Relaxed surfaces of Gd4Ca3NaTi3NbTa4O28 (P1)

Miller indices refer to the conventional cell with roughly a = 7.7 Å, b = 13.2 Å, c = 5.5 Å, alpha = 90.0°, beta = 90.0°, gamma = 98.4°. A slab's termination, or an adsorbate's site, needn't be the most stable one. Unless it was free, the lattice is the bulk crystal's, which may come from another functional.

A (010) slab (3 Ca, 4 Gd, 1 Na, 1 Nb, 28 O, 4 Ta and 3 Ti atoms), relaxed in r2SCAN with the first 20 atoms held:
44
Lattice="5.4865 0 0 0.001 7.5874 0 0 0 27.1817" pbc="T T F"
O 5.236 5.891 11.223
O 5.27 1.68 11.257
Ti 1.536 1.911 12.009
Gd 4.175 3.719 11.984
Nb 1.506 5.674 12.045
O 1.921 7.575 12.225
Gd 4.283 0.056 12.5
O 0.944 3.768 12.462
O 2.97 2.251 13.335
O 2.968 5.265 13.351
O 0.243 6.059 13.829
O 0.227 1.492 13.874
O 3.707 7.552 14.748
Gd 1.537 3.725 14.766
O 4.67 3.768 14.993
Ti 4.288 1.86 15.192
Ti 4.28 5.67 15.174
Gd 1.449 7.578 15.198
O 2.519 2.066 15.953
O 2.542 5.433 15.977
O 3.167 1.97 7.837
O 3.165 5.575 7.812
Ca 1.977 7.57 7.946
Na 1.647 3.76 8.168
O 0.43 1.562 8.324
O 0.435 5.975 8.311
Ta 4.361 1.839 9.19
Ta 4.361 5.695 9.162
O 4.639 3.773 9.662
O 3.799 7.557 9.662
O 2.656 2.292 10.732
O 2.63 5.235 10.696
O 5.395 6.142 16.522
O 5.383 1.384 16.555
O 1.078 3.757 17.568
O 2.064 7.556 17.556
Ta 1.662 1.899 17.933
Ta 1.667 5.619 17.919
Ca 4.438 7.554 18.449
O 3.223 2.133 18.842
O 3.214 5.39 18.851
Ca 4.754 3.765 19.149
O 0.407 5.853 19.237
O 0.416 1.67 19.259
